Relaxed structures from a DFT study of gaseous AlH(nPr); name: hydrido(propyl)aluminium

They can include metastable forms and fragments. An ion may have rearranged or come apart. Learned potentials proposed many of the starting structures.

The neutral form of AlH(nPr) (1 Al, 3 C and 8 H atoms, doublet), relaxed in ωB97X-D3(BJ):
12
pbc="F F F"
Al 1.715 1.317 0.408
H 1.681 1.981 -1.057
C -0.004 -1.178 -0.69
C -0.791 -0.031 -0.06
C -0.011 0.63 1.085
H -0.567 -1.675 -1.485
H 0.259 -1.93 0.06
H 0.931 -0.817 -1.141
H -1.018 0.714 -0.831
H -1.756 -0.408 0.298
H -0.572 1.476 1.506
H 0.135 -0.078 1.907

The cation of AlH(nPr) (1 Al, 3 C and 8 H atoms, charge +1, singlet), relaxed in ωB97X-D3(BJ):
12
pbc="F F F"
Al 0.253 -0.603 -1.496
H 0.019 -1.792 -2.467
C -0.625 -0.764 0.657
C 0.025 0.619 0.795
C 0.698 1.001 -0.553
H -1.139 -1.144 1.542
H 0.131 -1.558 0.442
H -1.423 -0.771 -0.125
H 0.758 0.59 1.602
H -0.738 1.347 1.072
H 1.772 1.176 -0.463
H 0.268 1.898 -1.005

The anion of AlH(nPr) (1 Al, 3 C and 8 H atoms, charge -1, singlet), relaxed in ωB97X-D3(BJ):
12
pbc="F F F"
Al 1.323 -0.565 -1.883
H 1.406 0.624 -3.093
C -1.14 -0.76 0.723
C 0.148 0.047 0.881
C 0.571 0.691 -0.442
H -1.446 -1.244 1.658
H -1.002 -1.536 -0.037
H -1.961 -0.113 0.391
H 0.942 -0.632 1.223
H 0.005 0.785 1.687
H 1.405 1.396 -0.271
H -0.251 1.308 -0.838

The neutral form of Al(nPr) (1 Al, 3 C and 7 H atoms, singlet), relaxed in ωB97X-D3(BJ):
11
pbc="F F F"
Al 0.208 -1.955 -1.516
C 0.552 0.012 1.161
C 0.147 0.627 -0.179
C -0.78 -0.311 -0.973
H 1.204 0.675 1.735
H 1.09 -0.934 1.022
H -0.331 -0.205 1.769
H 1.055 0.842 -0.76
H -0.324 1.6 -0.001
H -1.147 0.19 -1.882
H -1.674 -0.541 -0.376

The cation of Al(nPr) (1 Al, 3 C and 7 H atoms, charge +1, doublet), relaxed in ωB97X-D3(BJ):
11
pbc="F F F"
Al 0.082 -2.015 -0.943
C 0.596 -0.042 1.094
C 0.112 0.676 -0.164
C -0.806 -0.199 -1.013
H 1.191 0.606 1.74
H 1.273 -0.887 0.845
H -0.237 -0.435 1.685
H 0.961 1.024 -0.756
H -0.458 1.568 0.123
H -0.931 0.097 -2.056
H -1.783 -0.393 -0.556
